Relaxed crystal structures

RbLi2AsS4 (I-42m), relaxed in r2SCAN:
{"group": "I-42m", "cell": {"a": 6.682, "c": 8.446}, "sites": [["Rb", "2a", 0, 0, 0], ["Li", "4d", 0, 0.5, 0.25], ["As", "2b", 0, 0, 0.5], ["S", "8i", 0.1874, 0.1874, 0.3504]]}

KLi2SbS4 (I-42m), relaxed in r2SCAN:
{"group": "I-42m", "cell": {"a": 6.726, "c": 8.492}, "sites": [["K", "2a", 0, 0, 0], ["Li", "4d", 0, 0.5, 0.25], ["Sb", "2b", 0, 0, 0.5], ["S", "8i", 0.201, 0.201, 0.3404]]}

NaMg2InS4 (Cmmm), relaxed in r2SCAN:
{"group": "Cmmm", "cell": {"a": 7.606, "b": 10.705, "c": 3.762}, "sites": [["In", "2a", 0, 0, 0], ["Na", "2b", 0.5, 0, 0], ["Mg", "4f", 0.25, 0.25, 0.5], ["S", "4h", 0.2369, 0, 0.5], ["S", "4i", 0, 0.2439, 0]]}

K2MgSnS4 (P2/m), relaxed in r2SCAN:
{"group": "P2/m", "cell": {"a": 6.612, "b": 3.872, "c": 7.575, "beta": 106.5}, "sites": [["Sn", "1a", 0, 0, 0], ["Mg", "1e", 0.5, 0.5, 0], ["K", "1f", 0, 0.5, 0.5], ["K", "1g", 0.5, 0, 0.5], ["S", "2m", 0.7406, 0, 0.1892], ["S", "2n", 0.2303, 0.5, 0.1956]]}
